Relaxed crystal structures

Zr4RuPd (I422), relaxed in r2SCAN:
{"group": "I422", "cell": {"a": 6.513, "c": 5.712}, "sites": [["Zr", "8j", 0.1689, 0.6689, 0.25], ["Ru", "2a", 0, 0, 0], ["Pd", "2b", 0, 0, 0.5]]}

ZrCuCd (Cmcm), relaxed in r2SCAN:
{"group": "Cmcm", "cell": {"a": 3.228, "b": 16.308, "c": 4.183}, "sites": [["Zr", "4c", 0, 0.0927, 0.25], ["Cu", "4c", 0, 0.4574, 0.25], ["Cd", "4c", 0, 0.2931, 0.25]]}

ZrCuCd (P4/nmm), relaxed in r2SCAN:
{"group": "P4/nmm", "origin": 2, "cell": {"a": 3.137, "c": 11.086}, "sites": [["Zr", "2c", 0.25, 0.25, 0.7932], ["Cu", "2c", 0.25, 0.25, 0.0529], ["Cd", "2c", 0.25, 0.25, 0.4068]]}
